Relaxed point defects in InGaS2 (C2/c)

Each is one defect in a periodic cell, named by the atoms that it adds and removes. Nearby atoms may have rearranged, and its site needn't be the most stable one. Unless it was free, the lattice is the bulk crystal's, which may come from another functional.

In in place of one S atom (Ga16In17S31, charge -2, atomic moments summing to 0.6 μB), relaxed in r2SCAN+rVV10:
64
Lattice="10.1927 0 0.4395 0 10.2043 0 -1.936 0 15.0281" pbc="T T T"
S 9.637 1.817 1.234
S 2.247 4.098 1.214
S 4.452 6.842 1.228
S 7.222 9.246 1.312
In 2.119 9.283 1.847
In 9.357 7.302 1.903
In 4.34 2.023 1.954
In 7.396 3.599 1.99
Ga 0.698 2.892 2.353
Ga 5.805 8.045 2.596
Ga 3.253 5.541 2.66
Ga 8.96 0.023 2.836
S 1.811 1.474 3.731
S 1.826 6.903 3.846
S 4.493 9.424 3.835
S 9.484 4.287 3.906
S 7.158 6.737 3.875
S 7.254 1.39 4.015
S 4.391 4.146 4.049
Ga 0.282 0.007 5.044
Ga 5.797 5.483 5.244
Ga 3.259 8.056 5.197
Ga 8.362 2.848 5.317
In 0.134 5.702 5.838
In 8.676 8.15 6.047
In 1.89 3.361 6.057
In 6.294 9.885 6.116
S -0.5 1.809 6.409
In 3.933 1.375 6.463
S 2.059 9.441 6.534
S 7.039 4.163 6.6
S 4.593 6.869 6.579
S 1.495 6.251 8.736
S 4.039 3.632 8.813
S 6.574 1.142 9.018
In 3.499 8.332 8.968
S 8.965 8.646 9.004
In 8.473 3.33 9.056
In 1.293 1.134 9.5
In 6.494 6.307 9.665
Ga -0.025 7.389 10.013
Ga 2.637 4.813 10.109
Ga 5.084 2.312 10.302
Ga 7.7 9.925 10.386
S -1.338 5.959 11.203
S -1.255 1.055 11.303
S 1.155 3.529 11.259
S 3.728 0.867 11.417
S 1.332 8.6 11.402
S 3.799 6.157 11.535
S 6.26 8.628 11.58
S 6.428 3.443 11.768
Ga 2.444 2.274 12.671
Ga -0.089 9.862 12.652
Ga 4.964 4.762 12.881
Ga 7.594 7.356 12.926
In 1.015 6.174 13.294
In 5.863 1.141 13.622
In -1.124 3.252 13.573
In 4.031 8.34 13.886
S 1.017 1.103 14.011
S -1.321 8.488 13.976
S 3.663 3.436 14.178
S 6.126 6.182 14.249

In in place of one Ga atom (Ga15In17S32, charge -2), relaxed in r2SCAN+rVV10:
64
Lattice="10.1927 0 0.4395 0 10.2043 0 -1.936 0 15.0281" pbc="T T T"
S 2.367 4.047 1.268
S 4.725 6.884 1.293
S 7.484 9.17 1.497
S 9.835 1.762 1.59
In 4.265 1.601 1.796
In 2.127 8.916 1.772
In 9.415 6.741 1.915
In 7.396 3.933 1.953
Ga 0.893 2.95 2.613
Ga 3.514 5.485 2.611
Ga 5.977 8.047 2.778
Ga 8.597 0.375 2.89
S -0.369 4.389 3.844
S 2.093 6.784 3.836
S -0.321 9.268 3.781
S 4.821 4.167 3.9
S 7.176 1.728 4.037
S 2.262 1.762 4.016
S 4.713 9.467 4.035
S 7.359 6.878 4.189
Ga 0.833 0.418 5.178
Ga 3.4 8.03 5.219
Ga 5.937 5.519 5.33
Ga 8.494 2.947 5.437
In 1.747 4.003 5.91
In -0.198 7.016 5.862
In 4.902 1.95 6.092
In 6.827 9.095 6.101
S -0.436 1.78 6.49
S 1.95 9.187 6.534
S 7.027 4.105 6.726
S 4.675 6.844 6.681
S 1.257 6.141 8.721
S 3.605 3.37 8.755
S 6.331 1.032 8.893
S 8.672 8.399 8.94
In 1.42 1.11 9.316
In 6.515 6.155 9.544
In 3.408 8.274 9.451
In 8.472 3.267 9.642
Ga -0.237 7.272 10.005
Ga 2.312 4.678 10.099
Ga 4.863 2.157 10.212
Ga 7.415 9.776 10.249
S 0.793 3.35 11.131
S 3.577 0.651 11.317
S 5.99 8.426 11.411
S 1.065 8.487 11.431
S 8.588 0.92 11.629
S 6.154 3.379 11.64
S 8.648 5.84 11.645
S 3.388 5.961 11.633
Ga -0.376 9.826 12.579
In 2.297 2.21 12.747
Ga 7.366 7.283 12.839
Ga 4.784 4.697 12.901
In 0.835 6.355 13.514
In -1.272 3.348 13.591
In 6.201 1.186 13.689
In 4.001 8.623 13.701
S -1.651 8.495 13.886
S 0.601 1.026 14.066
S 5.889 6.209 14.184
S 3.771 3.286 14.388
